Relaxed surfaces of Dy8Si8O27 (P2/m)

Miller indices refer to the conventional cell with roughly a = 7.5 Å, b = 9.0 Å, c = 9.0 Å, beta = 110.8°. A slab's termination, or an adsorbate's site, needn't be the most stable one. Unless it was free, the lattice is the bulk crystal's, which may come from another functional.

A (10-3) slab (32 Dy, 108 O and 32 Si atoms), relaxed in r2SCAN with the first 71 atoms held:
172
Lattice="9.0377 0 0 0 20.9764 0 0 0 27.3033" pbc="T T F"
O 1.319 0.3 11.534
O 7.719 0.3 11.534
O 4.519 3.282 12.001
O 0 8.476 11.995
O 4.519 13.72 11.975
Si 0 14.438 11.951
Si 4.519 4.9 12.055
Dy 1.722 7.07 12.146
Dy 7.316 7.07 12.146
Si 0 10.093 12.068
Dy 2.781 12.291 12.127
Dy 6.256 12.291 12.127
Si 4.519 15.34 12.069
O 0 16.073 12.097
Dy 1.729 17.558 12.146
Dy 7.309 17.558 12.146
Dy 2.781 1.849 12.165
Dy 6.256 1.849 12.165
Si 0 4.046 12.223
Si 4.519 9.239 12.237
O 0 19.042 12.194
Si 4.519 19.776 12.223
O 4.519 0.42 12.316
O 0 5.664 12.296
O 4.519 10.857 12.29
Si 0 20.678 12.34
O 1.319 13.839 12.757
O 7.719 13.839 12.757
O 1.35 3.438 12.9
O 7.688 3.438 12.9
O 3.171 8.604 12.909
O 5.867 8.604 12.909
O 3.18 19.108 12.875
O 5.858 19.108 12.875
O 4.519 5.305 13.626
O 0 10.488 13.643
O 4.519 15.671 13.66
O 3.18 1.868 14.411
O 5.858 1.868 14.411
O 3.171 12.372 14.377
O 5.867 12.372 14.377
O 1.35 17.539 14.387
O 7.688 17.539 14.387
O 1.319 7.137 14.529
O 7.719 7.137 14.529
Si 0 0.299 14.947
O 4.519 10.119 14.996
Si 4.519 11.737 15.05
O 0 15.313 14.99
O 4.519 20.557 14.97
Si 4.519 1.2 15.064
O 0 1.934 15.092
Dy 1.729 3.418 15.141
Dy 7.309 3.418 15.141
Dy 1.722 13.907 15.141
Dy 7.316 13.907 15.141
Si 0 16.93 15.064
Dy 2.781 19.128 15.122
Dy 6.256 19.128 15.122
O 0 4.903 15.189
Si 4.519 5.637 15.218
Dy 2.781 8.686 15.16
Dy 6.256 8.686 15.16
Si 0 10.883 15.218
Si 4.519 16.076 15.232
Si 0 6.538 15.335
O 4.519 7.256 15.311
O 0 12.501 15.291
O 4.519 17.694 15.285
O 1.319 20.676 15.752
O 7.719 20.676 15.752
O 5.147 1.67 7.794
O 1.325 4.205 8.436
O 7.705 4.211 8.486
O 5.85 19.824 8.541
O 3.137 9.33 8.606
O 5.873 9.32 8.588
O 3.096 19.92 8.592
Dy 6.921 0.669 8.725
O 9.017 1.841 8.665
O 4.501 6.982 8.685
O 4.436 17.533 8.697
O 7.668 14.643 8.928
O 1.275 14.651 8.873
Si 0.004 3.461 8.996
O 4.507 4.094 8.976
Si 4.501 12.861 8.954
Si 4.464 19.178 9.039
O 8.943 19.961 9.017
Si 4.632 2.432 9.101
Dy 2.801 5.498 9.139
Dy 6.215 5.51 9.141
Si 4.505 8.611 9.06
O 9.03 9.419 9.07
Dy 1.845 10.944 9.095
Dy 7.161 10.929 9.1
O 9.012 12.312 9.053
O 4.49 14.597 9.072
Dy 1.7 0.409 9.238
Dy 2.8 16.032 9.206
Dy 6.157 16.057 9.19
Si 9.005 13.932 9.49
Si 9.034 7.992 9.726
Si 8.976 18.546 9.685
O 3.233 1.906 9.829
O 1.34 7.175 9.911
O 7.686 7.18 9.912
O 7.65 17.71 9.905
O 1.303 17.758 9.901
O 3.172 12.395 9.963
O 5.826 12.376 9.963
O 5.939 2.095 10.061
O 0.058 3.583 10.658
O 4.518 8.634 10.728
O 4.496 19.221 10.693
O 3.181 5.552 11.347
O 5.848 5.561 11.345
O 1.344 10.674 11.362
O 7.688 10.669 11.366
O 3.185 16.017 11.39
O 5.835 16.031 11.383
O 3.172 5.035 15.916
O 5.848 5.016 15.894
O 1.351 10.299 15.932
O 7.699 10.287 15.94
O 3.188 15.416 15.944
O 5.854 15.421 15.942
O 4.521 1.723 16.602
O 4.514 12.264 16.592
O 8.99 17.386 16.618
O 7.672 2.982 17.191
O 3.067 18.893 17.207
O 1.313 3.306 17.39
O 3.23 8.576 17.358
O 5.849 8.574 17.361
O 1.372 13.793 17.395
O 7.681 13.803 17.396
O 5.794 19.134 17.449
Si 4.542 7.658 17.476
Si 0.004 13.033 17.578
Si 0.046 7.037 17.767
Dy 7.402 20.738 18.025
Dy 2.804 4.73 18.132
Dy 1.811 10.108 18.127
Dy 7.28 10.078 18.14
Si 9.004 2.701 18.171
O 4.535 6.308 18.242
O 0.048 8.697 18.248
O 0.011 11.584 18.217
Dy 2.832 15.547 18.151
Dy 6.209 15.55 18.153
Si 4.385 18.645 18.184
Si 4.575 1.824 18.26
O 1.423 6.386 18.302
O 7.692 6.419 18.277
Si 4.539 12.335 18.255
O 4.522 16.948 18.336
Si 9.025 17.556 18.279
O 0.132 1.088 18.395
Dy 6.708 4.502 18.441
Dy 2.037 20.475 18.449
O 4.658 3.469 18.583
O 4.535 13.958 18.606
O 0.011 19.165 18.576
O 5.921 1.09 18.746
O 5.888 11.559 18.723
O 3.163 1.266 18.769
O 3.204 11.562 18.762
O 1.3 16.76 18.798
O 7.709 16.79 18.831
O 8.516 3.637 19.39
O 3.832 19.424 19.455

A (210) slab (32 Dy, 108 O and 32 Si atoms), relaxed in r2SCAN:
172
Lattice="8.9973 0 0 -2.6374 19.3772 0 0 0 30.3288" pbc="T T F"
O 3.687 3.372 9.153
O 0.846 8.534 9.15
O 3.918 17.762 9.28
O 0.997 0.026 9.634
O 7.074 4.866 9.563
O 4.286 9.916 9.624
O 0.609 3.672 9.743
Dy 4.952 5.375 9.69
Dy 2.209 10.449 9.72
Si 5.577 13.334 9.676
O 6.434 14.832 9.703
Dy 7.803 0.311 9.838
O 6.83 8.772 9.768
O 1.617 14.823 9.783
Dy -0.429 15.48 9.885
O 0.793 17.9 9.924
Si 2.269 3.792 9.963
O 2.596 5.385 9.983
Si -0.532 8.889 10.039
Si 2.509 18.069 10.161
O 5.383 0.289 10.314
O 4.524 7.406 10.296
O -0.161 10.458 10.273
O 7.272 2.385 10.379
Si 8.043 3.86 10.382
Si 5.261 8.889 10.407
O 4.133 14.117 10.552
Si -0.731 18.479 10.59
O 1.894 12.381 10.667
Dy 1.942 7.253 10.77
Si 2.489 13.934 10.804
Dy 5.103 16.346 10.822
O -1.532 17.057 10.792
Dy 4.796 2.267 10.88
O 6.376 12.537 11.024
O -0.239 7.82 11.244
O 2.581 2.877 11.267
O 2.853 17.075 11.379
O 5.033 4.397 11.618
O 2.353 9.292 11.555
Dy -0.468 12.104 11.563
O -0.436 14.31 11.676
O 5.426 18.65 11.673
O 8.151 4.398 11.952
O 5.354 9.324 12.004
O -0.495 19.094 12.077
O 2.325 14.333 12.395
O 1.518 6.17 12.653
Dy 5.34 11.535 12.713
Dy 8.086 6.544 12.827
O 4.347 1.475 12.915
Dy 2.068 1.783 13.02
O 4.815 15.917 13.008
Si 2.358 9.793 13.095
O -1.495 11.066 13.123
O -0.179 1.424 13.159
Si 4.912 4.914 13.18
O 5.754 6.343 13.231
O 3.121 11.218 13.177
Si 5.476 19.317 13.153
Si -0.4 14.625 13.267
Dy 2.593 16.413 13.386
O 0.798 10.019 13.505
O 0.349 16.02 13.518
O 6.569 0.14 13.566
Si 2.348 5.201 13.694
O -1.929 14.751 13.773
O 1.512 3.777 13.925
O 7.581 8.501 13.941
O 4.765 13.411 13.927
Si 5.021 0.421 13.954
Dy 8.129 3.411 13.999
O 0.209 13.31 14.033
O 1.671 18.342 13.981
O 5.792 3.874 14.128
Dy 5.295 8.345 14.091
O 3.047 8.711 14.084
Si -0.744 9.975 14.077
Si 5.478 14.871 14.061
Dy -0.547 17.928 14.096
Dy 2.514 13.087 14.232
O 6.212 18.362 14.253
O 5.473 10.48 14.74
O -0.588 5.518 14.76
O 2.34 0.602 14.881
O 2.319 5.947 15.145
O 2.489 15.065 15.184
O 5.105 1.033 15.447
O -0.665 10.532 15.589
O 5.396 15.494 15.568
O 7.594 2.65 16.076
Dy 2.294 7.925 16.097
Dy 5.355 3.084 16.233
O 1.761 12.301 16.245
Dy -0.487 12.667 16.237
O -0.985 17.138 16.201
O 3.137 2.67 16.348
Si -0.67 6.141 16.268
O 4.599 7.702 16.296
Si 5.552 11.037 16.252
Dy 5.676 17.601 16.33
Si 2.425 1.214 16.374
O 0.043 7.601 16.401
O 6.224 12.511 16.387
O 3.296 17.235 16.403
O 6.736 6.261 16.555
Si 2.46 15.811 16.635
O 0.876 1.494 16.763
O 4.459 4.992 16.811
O 4.01 10.993 16.824
Dy 2.214 4.599 16.943
Si 5.208 6.387 17.062
O -0.946 14.669 17.098
Si -0.104 16.097 17.149
O 7.624 0.211 17.169
Si 8.329 1.695 17.175
O 1.687 9.794 17.151
O 6.303 9.946 17.206
Si 2.45 11.219 17.234
O -0.007 5.094 17.321
Dy 2.74 19.229 17.309
O 3.098 0.16 17.414
Dy 5.72 14.468 17.502
Dy -0.532 9.477 17.616
O 3.29 14.842 17.676
O 2.483 6.679 17.934
O 5.303 1.918 18.251
O -0.546 11.688 18.325
O 5.655 16.614 18.377
O 8.379 2.362 18.656
O 5.244 6.702 18.653
O -0.225 16.615 18.71
Dy 5.276 8.908 18.765
O 2.454 11.72 18.774
O 1.955 3.937 18.95
O 5.047 13.192 19.085
O 2.227 18.135 19.061
O 7.43 8.475 19.305
Dy 0.012 18.745 19.448
O 6.34 3.955 19.537
Dy -0.295 4.666 19.506
Si 2.319 7.077 19.525
Dy 2.866 13.759 19.559
Si 5.539 2.533 19.739
O 2.914 8.631 19.662
O 0.675 6.895 19.776
Si -0.453 12.123 19.921
Si 5.762 17.152 19.946
O 2.063 1.346 20.014
O 0.284 13.606 20.032
O -2.464 18.627 19.95
O 4.969 10.554 20.056
Si 2.299 2.943 20.167
Si 5.34 12.123 20.29
O 2.212 15.627 20.346
O 4.015 3.112 20.405
Dy 5.237 5.532 20.444
Si 2.539 17.22 20.366
Dy 8.639 1.324 20.49
O 3.191 6.189 20.545
O 7.371 6.18 20.626
Dy 2.599 10.563 20.609
O 6.976 12.24 20.56
Dy -0.144 15.637 20.639
O 4.199 17.34 20.586
O 6.448 1.609 20.694
Si -0.769 7.678 20.652
O 0.522 11.096 20.705
O 6.732 16.146 20.766
O 0.89 3.25 21.049
O 3.962 12.478 21.178
O 1.121 17.64 21.176

A (10-2) slab (24 Dy, 81 O and 24 Si atoms), relaxed in r2SCAN with the first 51 atoms held:
129
Lattice="9.0377 0 0 0 14.4532 0 0 0 28.3807" pbc="T T F"
O 0 5.82 11.873
O 1.35 3.517 12.002
O 7.688 3.517 12.002
Dy 1.722 7.227 12.017
Dy 7.316 7.227 12.017
O 1.35 10.936 12.032
O 7.688 10.936 12.032
O 0 8.633 12.161
Si 4.519 9.33 12.555
Si 0 10.2 12.568
O 4.519 10.902 12.943
O 4.519 5.194 13.1
O 3.171 8.57 13.082
O 5.867 8.57 13.082
Dy 2.781 12.338 13.08
Dy 6.256 12.338 13.08
O 3.18 1.668 13.155
O 5.858 1.668 13.155
O 4.519 13.768 13.228
Si 0 0.022 13.354
Si 4.519 0.88 13.655
O 0 1.592 13.835
O 1.319 13.722 14.018
O 7.719 13.722 14.018
Dy 1.729 3.034 14.19
Dy 7.309 3.034 14.19
O 0 10.261 14.19
O 1.319 6.799 14.363
O 7.719 6.799 14.363
O 0 4.476 14.545
Si 4.519 5.188 14.725
Si 0 6.046 15.027
O 3.18 4.4 15.226
O 5.858 4.4 15.226
O 4.519 6.753 15.153
O 4.519 0.874 15.281
Dy 2.781 8.183 15.3
Dy 6.256 8.183 15.3
O 3.171 11.951 15.299
O 5.867 11.951 15.299
O 4.519 9.619 15.438
Si 0 10.321 15.813
Si 4.519 11.191 15.825
O 0 11.888 16.22
O 1.35 9.585 16.349
O 7.688 9.585 16.349
O 1.35 2.551 16.379
O 7.688 2.551 16.379
Dy 1.722 13.294 16.364
Dy 7.316 13.294 16.364
O 0 0.248 16.508
O 8.733 3.089 7.457
O 1.191 5.365 7.742
Dy 7.561 1.52 7.936
O 7.604 5.455 7.986
Si 8.919 4.538 8.171
O 4.619 5.12 8.496
O 4.261 7.932 8.559
Dy 6.174 6.735 8.746
O 5.916 2.686 8.817
Dy 2.71 6.339 8.756
O 5.194 13.114 8.835
O 3.163 2.933 8.927
Si 4.585 3.599 9.037
O 5.848 10.02 8.961
O 3.093 10.299 9.012
Si 4.397 9.422 9.311
O 9.014 10.199 9.461
Dy 6.921 11.808 9.523
O 0.029 4.145 9.803
O 1.342 7.835 9.879
O 7.705 7.862 9.918
Si 0.007 8.703 9.91
Dy 1.733 11.653 9.864
O 7.866 0.887 10.037
O 8.86 12.895 10.121
Si 4.682 13.572 10.288
O 1.385 0.486 10.404
O 4.514 0.733 10.593
Dy 2.67 2.033 10.842
O 4.697 3.745 10.82
Si 8.989 14.362 10.817
O 3.138 5.888 10.932
O 5.796 6.108 10.909
O 4.45 9.068 10.938
O 3.335 12.795 10.864
Dy 6.303 2.007 11.025
O 6.041 13.094 11.11
Si 0.006 4.244 11.416
Si 4.533 5.27 11.479
Si 4.504 0.798 16.902
Si 9.032 1.824 16.964
O 2.996 7.427 17.271
O 5.9 0.18 17.449
Dy 2.735 4.061 17.355
O 4.588 11.453 17.443
Dy 6.367 4.035 17.539
O 5.703 7.726 17.517
O 3.241 14.413 17.472
O 4.34 2.323 17.56
Si 0.048 6.159 17.563
O 4.524 5.335 17.788
O 7.652 5.581 17.977
Si 4.355 6.949 18.093
O 1.172 5.181 18.344
O 0.177 7.626 18.259
Dy 7.304 8.868 18.516
Si 9.03 11.818 18.47
O 1.333 12.659 18.463
O 7.696 12.686 18.502
O 9.008 1.923 18.577
Dy 2.116 8.713 18.857
O 0.023 10.322 18.919
Si 4.641 11.099 19.069
Si 4.453 2.469 19.343
O 5.945 10.222 19.369
O 3.189 10.501 19.42
O 5.875 3.134 19.454
O 3.844 7.407 19.545
O 3.122 3.382 19.564
Dy 2.864 13.786 19.635
Dy 6.328 14.182 19.625
O 4.777 12.589 19.822
O 4.418 0.948 19.885
Si 0.119 1.53 20.209
O 1.434 0.613 20.395
Dy 1.477 4.548 20.445
O 7.846 0.703 20.639
O 0.304 2.979 20.923
